Relaxed structures: P-3m1 Ta2C(0001) on Fd-3m LiZn(111)

13 cells of Ta2C(0001) on 7 of LiZn(111), with [2-750] along [2-31]; the film is strained by +1.6% and +1.6% in the plane and −0.9% along its normal. The learned potential PET-MAD placed the film on the substrate, for up to three pairs of terminations. DFT then relaxed up to 6 Å on each side of the interface, with the rest of the substrate held and the rest of the film rigid, and the same atoms of each slab alone.

The interface (39 C, 56 Li, 78 Ta and 56 Zn atoms), relaxed in r2SCAN+rVV10:
229
Lattice="-2.1483 11.1631 0 -8.5933 -7.442 0 0 0 40.32" pbc="T T F"
Li -8.593 -7.437 6.577
Li -6.445 -3.716 6.577
Li -8.593 0.005 6.577
Li -4.297 0.005 6.577
Li -6.445 3.726 6.577
Li -2.148 3.726 6.577
Li -4.297 7.447 6.577
Zn -8.595 -2.479 7.772
Zn -4.298 -2.479 7.772
Zn -6.447 1.242 7.772
Zn -2.15 1.242 7.772
Zn -8.595 4.963 7.772
Zn -4.298 4.963 7.772
Zn -2.15 8.684 7.772
Zn -8.594 -4.96 8.242
Zn -6.446 -1.239 8.242
Zn -2.149 -1.239 8.242
Zn -8.594 2.482 8.242
Zn -4.297 2.482 8.242
Zn -6.446 6.203 8.242
Zn -2.149 6.203 8.242
Li -8.592 -7.441 9.247
Li -6.443 -3.72 9.247
Li -8.592 0.002 9.247
Li -4.295 0.002 9.247
Li -6.443 3.722 9.247
Li -2.147 3.722 9.247
Li -4.295 7.444 9.247
Li -8.591 -2.479 10.257
Li -4.295 -2.479 10.257
Li -6.443 1.242 10.257
Li -2.147 1.242 10.257
Li -8.591 4.962 10.257
Li -4.295 4.963 10.257
Li -2.147 8.683 10.257
Zn -8.593 -4.96 10.965
Zn -6.445 -1.24 10.965
Zn -2.148 -1.24 10.965
Zn -8.593 2.481 10.965
Zn -4.297 2.481 10.965
Zn -6.445 6.203 10.965
Zn -2.148 6.203 10.965
Zn -6.445 -3.721 11.869
Zn -8.593 0 11.869
Zn -4.297 0 11.869
Zn 0 0 11.869
Zn -6.445 3.721 11.869
Zn -2.148 3.721 11.869
Zn -4.297 7.442 11.869
Li -8.593 -2.481 12.746
Li -4.297 -2.481 12.746
Li -6.445 1.24 12.746
Li -2.148 1.24 12.746
Li -8.593 4.961 12.746
Li -4.297 4.961 12.746
Li -2.148 8.682 12.746
Li -8.593 -4.961 13.624
Li -6.445 -1.24 13.624
Li -2.148 -1.24 13.624
Li -8.593 2.481 13.624
Li -4.297 2.481 13.624
Li -6.445 6.202 13.624
Li -2.148 6.202 13.624
Zn -6.445 -3.721 14.501
Zn -8.593 0 14.501
Zn -4.297 0 14.501
Zn 0 0 14.501
Zn -6.445 3.721 14.501
Zn -2.148 3.721 14.501
Zn -4.297 7.442 14.501
Zn -8.585 -2.439 15.226
Zn -4.332 4.887 15.191
Zn -2.053 8.733 15.18
Zn -4.332 -2.403 15.309
Zn -8.616 5.006 15.257
Zn -6.466 0.964 15.42
Zn -2.126 1.31 15.389
Li -2.132 6.197 16.013
Li -6.495 6.369 16.066
Li -2.108 -1.215 16.206
Li -8.418 2.431 16.24
Li -4.478 2.381 16.255
Li -8.854 -4.593 16.637
Li -6.536 -1.721 16.781
Li -4.201 -0.082 17.037
Li -8.727 0.157 17.12
Li -2.746 3.784 17.149
Li -10.218 4.036 17.085
Li -6.733 4.031 17.188
Li -4.437 6.169 17.347
Li -6.361 -4.501 17.544
Li -2.91 8.447 17.51
Zn -3.958 -2.747 17.815
Zn -1.877 0.951 17.905
Zn -6.24 1.249 17.925
Zn -1.61 5.806 18.482
Li -5.397 3.342 19.205
Zn -2.617 -1.119 19.282
Li -5.152 -0.73 19.269
Zn -8.048 2.229 19.317
Zn -6.291 6.133 19.317
Li -2.281 10.377 19.275
Zn -8.459 -5.661 19.392
Zn -8.34 -3.041 19.42
Li -7.698 -0.469 19.35
Zn -3.869 1.413 19.366
Li -1.968 3.147 19.4
Zn -8.286 4.641 19.363
Zn -5.838 -2.957 19.514
Zn -3.686 5.078 19.547
Li -4.181 7.62 19.456
Zn -10.079 0.549 19.561
Ta -2.208 0.52 21.504
Ta -1.719 5.879 21.518
Ta -5.879 -4.715 21.594
Ta -4.03 -2.156 21.555
Ta -7.159 -1.833 21.649
Ta -5.445 0.796 21.581
Ta -3.595 3.291 21.629
Ta -6.744 3.627 21.608
Ta -9.826 3.925 21.624
Ta -3.091 8.807 21.616
Ta -9.011 -4.401 21.695
Ta -8.519 1.037 21.669
Ta -4.895 6.162 21.665
C -2.423 -1.326 22.8
C -5.518 -1.058 22.804
C -8.692 -0.79 22.832
C -3.743 1.488 22.812
C -10.015 2.085 22.837
C -1.924 4.089 22.828
C -5.062 4.361 22.848
C -3.219 6.949 22.803
C -6.383 7.232 22.836
C -7.353 -3.643 22.854
C -0.586 1.221 22.852
C -6.876 1.813 22.858
C -8.195 4.654 22.864
Ta -0.771 -0.587 24.049
Ta -3.894 -0.305 24.02
Ta -7.529 -5.459 24.082
Ta -5.701 -2.878 24.057
Ta -8.863 -2.583 24.07
Ta -7.03 -0.026 24.067
Ta -2.093 2.257 24.059
Ta -5.223 2.551 24.063
Ta -8.367 2.838 24.078
Ta -3.389 5.133 24.053
Ta -6.545 5.419 24.071
Ta -1.595 7.693 24.051
Ta -4.721 8.002 24.058
Ta -5.878 -4.687 26.494
Ta -9.018 -4.401 26.494
Ta -4.06 -2.111 26.494
Ta -7.2 -1.825 26.494
Ta -2.243 0.465 26.494
Ta -5.382 0.751 26.494
Ta -8.522 1.037 26.494
Ta -3.565 3.327 26.494
Ta -6.705 3.613 26.494
Ta -9.844 3.9 26.494
Ta -1.747 5.903 26.494
Ta -4.887 6.189 26.494
Ta -3.069 8.765 26.494
C -7.365 -3.638 27.726
C -2.408 -1.348 27.726
C -5.548 -1.062 27.726
C -8.688 -0.775 27.726
C -0.59 1.228 27.726
C -3.73 1.514 27.726
C -6.87 1.801 27.726
C -10.01 2.087 27.726
C -1.912 4.09 27.726
C -5.052 4.377 27.726
C -8.192 4.663 27.726
C -3.234 6.953 27.726
C -6.374 7.239 27.726
Ta -7.53 -5.45 28.957
Ta -5.713 -2.874 28.957
Ta -8.852 -2.588 28.957
Ta -0.755 -0.584 28.957
Ta -3.895 -0.298 28.957
Ta -7.035 -0.012 28.957
Ta -2.077 2.278 28.957
Ta -5.217 2.564 28.957
Ta -8.357 2.85 28.957
Ta -3.399 5.14 28.957
Ta -6.539 5.426 28.957
Ta -1.581 7.716 28.957
Ta -4.721 8.003 28.957
Ta -5.872 -4.684 31.372
Ta -9.012 -4.397 31.372
Ta -4.054 -2.108 31.372
Ta -7.194 -1.821 31.372
Ta -2.237 0.468 31.372
Ta -5.376 0.755 31.372
Ta -8.516 1.041 31.372
Ta -3.559 3.331 31.372
Ta -6.699 3.617 31.372
Ta -9.838 3.903 31.372
Ta -1.741 5.907 31.372
Ta -4.881 6.193 31.372
Ta -3.063 8.769 31.372
C -7.361 -3.634 32.582
C -2.403 -1.345 32.582
C -5.543 -1.058 32.582
C -8.683 -0.772 32.582
C -0.585 1.232 32.582
C -3.725 1.518 32.582
C -6.865 1.804 32.582
C -10.005 2.09 32.582
C -1.907 4.094 32.582
C -5.047 4.38 32.582
C -8.187 4.666 32.582
C -3.229 6.956 32.582
C -6.369 7.242 32.582
Ta -7.529 -5.447 33.816
Ta -5.711 -2.871 33.816
Ta -8.851 -2.585 33.816
Ta -0.753 -0.581 33.816
Ta -3.893 -0.295 33.816
Ta -7.033 -0.009 33.816
Ta -2.075 2.281 33.816
Ta -5.215 2.567 33.816
Ta -8.355 2.854 33.816
Ta -3.397 5.143 33.816
Ta -6.537 5.43 33.816
Ta -1.579 7.72 33.816
Ta -4.719 8.006 33.816

The strained slab of P-3m1 Ta2C(0001) alone (39 C and 78 Ta atoms), relaxed in r2SCAN+rVV10:
117
Lattice="-2.1483 11.1631 0 -8.5933 -7.442 0 0 0 25.6" pbc="T T F"
Ta -5.885 -4.692 6.702
Ta -9.025 -4.406 6.702
Ta -4.067 -2.116 6.702
Ta -7.207 -1.83 6.702
Ta -2.25 0.46 6.702
Ta -5.39 0.746 6.702
Ta -8.529 1.032 6.702
Ta -3.572 3.322 6.702
Ta -6.712 3.608 6.702
Ta -9.851 3.895 6.702
Ta -1.754 5.898 6.702
Ta -4.894 6.184 6.702
Ta -3.076 8.761 6.702
C -7.371 -3.649 7.894
C -2.414 -1.359 7.894
C -5.554 -1.073 7.894
C -8.694 -0.786 7.894
C -0.596 1.217 7.894
C -3.736 1.504 7.894
C -6.876 1.79 7.894
C -10.015 2.076 7.894
C -1.918 4.079 7.894
C -5.058 4.366 7.894
C -8.198 4.652 7.894
C -3.24 6.942 7.894
C -6.38 7.228 7.894
Ta -7.536 -5.466 9.125
Ta -5.718 -2.89 9.125
Ta -8.858 -2.604 9.125
Ta -0.76 -0.6 9.125
Ta -3.9 -0.314 9.125
Ta -7.04 -0.027 9.125
Ta -2.082 2.262 9.125
Ta -5.222 2.549 9.125
Ta -8.362 2.835 9.125
Ta -3.404 5.125 9.125
Ta -6.544 5.411 9.125
Ta -1.587 7.701 9.125
Ta -4.726 7.987 9.125
Ta -5.885 -4.696 11.569
Ta -9.025 -4.41 11.569
Ta -4.067 -2.12 11.569
Ta -7.207 -1.834 11.569
Ta -2.25 0.456 11.569
Ta -5.389 0.742 11.569
Ta -8.529 1.028 11.569
Ta -3.572 3.318 11.569
Ta -6.712 3.604 11.569
Ta -9.851 3.891 11.569
Ta -1.754 5.894 11.569
Ta -4.894 6.181 11.569
Ta -3.076 8.757 11.569
C -7.372 -3.647 12.8
C -2.415 -1.357 12.8
C -5.555 -1.07 12.8
C -8.694 -0.784 12.8
C -0.597 1.219 12.8
C -3.737 1.506 12.8
C -6.877 1.792 12.8
C -10.017 2.078 12.8
C -1.919 4.082 12.8
C -5.059 4.368 12.8
C -8.199 4.654 12.8
C -3.241 6.944 12.8
C -6.381 7.23 12.8
Ta -7.537 -5.459 14.032
Ta -5.72 -2.883 14.032
Ta -8.86 -2.597 14.032
Ta -0.762 -0.593 14.032
Ta -3.902 -0.307 14.032
Ta -7.042 -0.021 14.032
Ta -2.084 2.269 14.032
Ta -5.224 2.555 14.032
Ta -8.364 2.842 14.032
Ta -3.406 5.132 14.032
Ta -6.546 5.418 14.032
Ta -1.588 7.707 14.032
Ta -4.728 7.994 14.032
Ta -5.879 -4.692 16.447
Ta -9.019 -4.406 16.447
Ta -4.061 -2.116 16.447
Ta -7.201 -1.83 16.447
Ta -2.244 0.46 16.447
Ta -5.384 0.746 16.447
Ta -8.523 1.032 16.447
Ta -3.566 3.322 16.447
Ta -6.706 3.608 16.447
Ta -9.845 3.895 16.447
Ta -1.748 5.898 16.447
Ta -4.888 6.184 16.447
Ta -3.07 8.76 16.447
C -7.368 -3.643 17.656
C -2.41 -1.353 17.656
C -5.55 -1.067 17.656
C -8.69 -0.781 17.656
C -0.592 1.223 17.656
C -3.732 1.509 17.656
C -6.872 1.795 17.656
C -10.012 2.081 17.656
C -1.914 4.085 17.656
C -5.054 4.371 17.656
C -8.194 4.658 17.656
C -3.236 6.947 17.656
C -6.376 7.234 17.656
Ta -7.536 -5.456 18.89
Ta -5.718 -2.88 18.89
Ta -8.858 -2.594 18.89
Ta -0.76 -0.59 18.89
Ta -3.9 -0.304 18.89
Ta -7.04 -0.017 18.89
Ta -2.082 2.272 18.89
Ta -5.222 2.559 18.89
Ta -8.362 2.845 18.89
Ta -3.404 5.135 18.89
Ta -6.544 5.421 18.89
Ta -1.587 7.711 18.89
Ta -4.726 7.997 18.89
